Relaxed structures: P63mc ZnO(0001)A on Fd-3m C(111)

4 cells of ZnO(0001)A on 7 of C(111), with [2-1-10] along [2-31]; the film is strained by +3.0% and +3.0% in the plane and −3.2% along its normal. The learned potential PET-MAD placed the film on the substrate, for up to three pairs of terminations. DFT then relaxed up to 6 Å on each side of the interface, with the rest of the substrate held and the rest of the film rigid, and the same atoms of each slab alone.

The strained slab of P63mc ZnO(0001)A alone (36 O and 36 Zn atoms), relaxed in r2SCAN+rVV10:
72
Lattice="-1.2582 6.5379 0 -5.0329 -4.3586 0 0 0 35.84" pbc="T T F"
O -5.058 1.334 7.037
Zn -3.932 0.032 8.051
Zn -4.495 2.96 8.051
Zn -1.715 5.367 8.052
O -2.542 -1.573 8.412
Zn -1.284 2.059 8.67
O -5.093 -3.712 8.837
O -5.705 -0.533 8.836
O -3.119 1.706 8.837
Zn -2.543 -1.575 10.472
Zn -5.036 -3.781 10.802
Zn -5.677 -0.451 10.802
Zn -3.207 1.688 10.802
O -3.77 -0.157 11.245
O -4.415 3.192 11.245
O -1.96 5.318 11.245
O -1.284 2.058 11.268
Zn -3.801 -0.124 13.236
Zn -1.284 2.056 13.236
Zn -4.43 3.145 13.236
Zn -1.914 5.324 13.236
O -5.059 -3.756 13.759
O -2.543 -1.577 13.759
O -5.688 -0.487 13.759
O -3.172 1.692 13.759
Zn -5.06 -3.756 15.753
Zn -2.543 -1.577 15.753
Zn -5.689 -0.487 15.753
Zn -3.172 1.692 15.753
O -3.801 -0.124 16.276
O -1.285 2.055 16.276
O -4.43 3.145 16.276
O -1.914 5.324 16.276
Zn -3.801 -0.124 18.269
Zn -1.284 2.056 18.269
Zn -4.43 3.145 18.269
Zn -1.914 5.324 18.269
O -5.059 -3.756 18.792
O -2.543 -1.577 18.792
O -5.688 -0.487 18.792
O -3.172 1.692 18.792
Zn -5.06 -3.756 20.786
Zn -2.543 -1.577 20.786
Zn -5.689 -0.487 20.786
Zn -3.172 1.692 20.786
O -3.801 -0.124 21.309
O -1.285 2.055 21.309
O -4.43 3.145 21.309
O -1.914 5.324 21.309
Zn -3.801 -0.124 23.302
Zn -1.284 2.056 23.302
Zn -4.43 3.145 23.302
Zn -1.914 5.324 23.302
O -5.059 -3.756 23.825
O -2.543 -1.577 23.825
O -5.688 -0.487 23.825
O -3.172 1.692 23.825
Zn -5.077 -3.736 25.805
Zn -2.544 -1.579 25.806
Zn -5.698 -0.514 25.804
Zn -3.145 1.697 25.806
O -1.284 2.056 26.321
O -3.791 -0.135 26.36
O -4.425 3.158 26.363
O -1.928 5.322 26.358
Zn -4.008 0.118 28.297
Zn -4.534 2.845 28.302
Zn -1.598 5.387 28.295
Zn -1.284 2.059 28.373
O -5.082 -3.726 28.794
O -5.699 -0.518 28.798
O -3.138 1.701 28.794

The interface (98 C, 7 H, 36 O and 36 Zn atoms), relaxed in r2SCAN+rVV10:
177
Lattice="-1.2582 6.5379 0 -5.0329 -4.3586 0 0 0 51.2" pbc="T T F"
H -5.031 -1.453 6.77
H -2.515 -1.453 6.77
H -3.773 0.726 6.77
H -1.257 0.726 6.77
H -5.031 2.905 6.77
H -2.515 2.905 6.77
H -1.257 5.085 6.77
C -5.032 -1.453 7.87
C -2.516 -1.453 7.87
C -3.774 0.726 7.87
C -1.258 0.726 7.87
C -5.032 2.905 7.87
C -2.516 2.905 7.87
C -1.258 5.085 7.87
C -5.032 -2.906 8.354
C -3.774 -0.727 8.354
C -1.258 -0.727 8.354
C -5.032 1.452 8.354
C -2.516 1.452 8.354
C -3.774 3.632 8.354
C -1.258 3.632 8.354
C -5.033 -2.906 9.896
C -3.775 -0.727 9.896
C -1.258 -0.727 9.896
C -5.033 1.453 9.896
C -2.516 1.453 9.896
C -3.775 3.632 9.896
C -1.258 3.632 9.896
C -3.774 -2.18 10.408
C -5.033 0 10.408
C -2.516 0 10.408
C -3.774 2.179 10.408
C -1.258 2.179 10.408
C -2.516 4.358 10.408
C -1.258 6.537 10.408
C -3.775 -2.179 11.946
C -5.033 0 11.946
C -2.517 0 11.946
C 0 0 11.946
C -3.775 2.179 11.946
C -1.258 2.179 11.946
C -2.517 4.359 11.946
C -5.033 -1.453 12.46
C -2.517 -1.453 12.46
C -3.775 0.726 12.46
C -1.258 0.726 12.46
C -5.033 2.906 12.46
C -2.517 2.906 12.46
C -1.258 5.085 12.46
C -5.033 -1.453 14.001
C -2.517 -1.453 14.001
C -3.775 0.726 14.001
C -1.258 0.726 14.001
C -5.033 2.906 14.001
C -2.517 2.906 14.001
C -1.258 5.085 14.001
C -5.033 -2.906 14.514
C -3.775 -0.726 14.514
C -1.258 -0.726 14.514
C -5.033 1.453 14.514
C -2.517 1.453 14.514
C -3.775 3.632 14.514
C -1.258 3.632 14.514
C -5.033 -2.906 16.055
C -3.775 -0.726 16.055
C -1.258 -0.726 16.055
C -5.033 1.453 16.055
C -2.517 1.453 16.055
C -3.775 3.632 16.055
C -1.258 3.632 16.055
C -3.775 -2.179 16.569
C -5.033 0 16.569
C -2.517 0 16.569
C 0 0 16.569
C -3.775 2.179 16.569
C -1.258 2.179 16.569
C -2.517 4.359 16.569
C -3.775 -2.176 18.112
C -5.033 0.004 18.121
C -2.522 0.002 18.132
C -6.288 2.174 18.125
C -3.769 2.179 18.12
C -1.257 2.181 18.114
C -2.514 4.358 18.119
C -2.514 -1.456 18.592
C -5.039 -1.445 18.609
C -3.785 0.729 18.649
C -1.253 0.724 18.603
C -5.025 2.913 18.592
C -2.511 2.907 18.619
C -1.258 5.077 18.634
C -5.031 -1.459 20.167
C -5.034 2.909 20.239
C -2.528 2.889 20.212
C -2.528 -1.449 20.3
C -3.791 0.724 20.25
C -1.269 0.722 20.272
C -1.258 5.091 20.264
C -5.037 -2.909 20.49
C -1.262 -0.735 20.524
C -3.776 3.635 20.495
C -3.794 -0.731 20.688
C -2.537 1.449 20.698
C -5.046 1.47 20.723
C -1.26 3.591 20.767
O -1.197 3.441 22.144
Zn -4.179 -0.932 22.688
Zn -2.215 1.377 22.692
Zn -5.337 2.065 22.731
O -3.516 -2.628 23.226
O -0.917 0.085 23.239
O -3.949 0.851 23.489
Zn -3.389 -2.51 25.132
Zn -0.916 -0.251 25.128
Zn -4.049 0.847 25.399
Zn -1.512 3.048 25.56
O -4.657 -1.021 25.807
O -2.131 1.239 25.83
O -5.339 2.277 25.843
O -2.782 4.479 25.79
Zn -4.672 -0.969 27.807
Zn -2.155 1.21 27.807
Zn -5.301 2.3 27.807
Zn -2.785 4.479 27.807
O -3.414 -2.422 28.33
O -0.897 -0.242 28.33
O -4.043 0.847 28.33
O -1.526 3.027 28.33
Zn -3.414 -2.422 30.324
Zn -0.898 -0.243 30.324
Zn -4.043 0.847 30.324
Zn -1.527 3.026 30.324
O -4.672 -0.969 30.846
O -2.156 1.21 30.846
O -5.301 2.3 30.846
O -2.785 4.479 30.846
Zn -4.672 -0.969 32.84
Zn -2.155 1.21 32.84
Zn -5.301 2.3 32.84
Zn -2.785 4.479 32.84
O -3.414 -2.422 33.363
O -0.897 -0.242 33.363
O -4.043 0.847 33.363
O -1.526 3.027 33.363
Zn -3.414 -2.422 35.356
Zn -0.898 -0.243 35.356
Zn -4.043 0.847 35.356
Zn -1.527 3.026 35.356
O -4.672 -0.969 35.879
O -2.156 1.21 35.879
O -5.301 2.3 35.879
O -2.785 4.479 35.879
Zn -4.672 -0.969 37.873
Zn -2.155 1.21 37.873
Zn -5.301 2.3 37.873
Zn -2.785 4.479 37.873
O -3.414 -2.422 38.396
O -0.897 -0.242 38.396
O -4.043 0.847 38.396
O -1.526 3.027 38.396
Zn -4.042 0.844 40.345
Zn -3.381 -2.418 40.388
Zn -0.905 -0.273 40.387
Zn -1.543 3.051 40.386
O -2.155 1.213 40.85
O -4.665 -0.971 40.859
O -5.293 2.3 40.852
O -2.784 4.479 41.088
Zn -4.617 -0.842 42.812
Zn -2.297 1.182 42.805
Zn -5.221 2.187 42.8
Zn -2.781 4.473 43.13
O -4.047 0.848 43.402
O -3.529 -2.443 43.505
O -0.848 -0.114 43.506
O -1.448 2.939 43.497
Zn -5.301 -2.783 44.278

The strained slab of P63mc ZnO(0001)A alone (36 O and 36 Zn atoms), relaxed in r2SCAN+rVV10:
72
Lattice="-1.2582 6.5379 0 -5.0329 -4.3586 0 0 0 34.56" pbc="T T F"
Zn -4.753 -0.774 6.701
Zn -2.205 1.432 6.7
Zn -5.39 2.537 6.701
O -3.573 -2.22 6.905
O -0.941 0.058 6.904
O -4.116 1.064 6.874
O -1.542 3.176 6.904
Zn -3.435 -2.196 8.847
Zn -0.989 -0.08 8.845
Zn -1.636 3.282 8.847
Zn -4.117 1.063 8.98
O -4.745 -0.751 9.419
O -2.233 1.424 9.419
O -5.373 2.513 9.419
O -2.859 4.694 9.464
Zn -4.746 -0.757 11.415
Zn -2.23 1.423 11.415
Zn -5.375 2.512 11.415
Zn -2.859 4.692 11.415
O -3.488 -2.209 11.938
O -0.972 -0.03 11.938
O -4.117 1.06 11.938
O -1.601 3.239 11.938
Zn -3.489 -2.21 13.931
Zn -0.972 -0.031 13.931
Zn -4.118 1.059 13.931
Zn -1.601 3.238 13.931
O -4.747 -0.757 14.454
O -2.23 1.423 14.454
O -5.376 2.512 14.454
O -2.859 4.692 14.454
Zn -4.746 -0.757 16.448
Zn -2.23 1.423 16.448
Zn -5.375 2.512 16.448
Zn -2.859 4.692 16.448
O -3.488 -2.209 16.971
O -0.972 -0.03 16.971
O -4.117 1.06 16.971
O -1.601 3.239 16.971
Zn -3.489 -2.21 18.964
Zn -0.972 -0.031 18.964
Zn -4.118 1.059 18.964
Zn -1.601 3.238 18.964
O -4.747 -0.757 19.487
O -2.23 1.423 19.487
O -5.376 2.512 19.487
O -2.859 4.692 19.487
Zn -4.746 -0.757 21.48
Zn -2.23 1.423 21.48
Zn -5.375 2.512 21.48
Zn -2.859 4.692 21.48
O -3.488 -2.209 22.004
O -0.972 -0.03 22.004
O -4.117 1.06 22.004
O -1.601 3.239 22.004
Zn -3.455 -2.205 23.996
Zn -0.98 -0.061 23.994
Zn -4.116 1.057 23.953
Zn -1.617 3.264 23.993
O -4.739 -0.758 24.467
O -2.229 1.425 24.458
O -5.368 2.513 24.46
O -2.858 4.692 24.695
Zn -4.691 -0.629 26.419
Zn -2.372 1.395 26.412
Zn -5.296 2.4 26.408
Zn -2.856 4.685 26.738
O -4.122 1.06 27.009
O -3.603 -2.231 27.112
O -0.922 0.099 27.114
O -1.522 3.152 27.105
Zn -5.376 -2.57 27.885
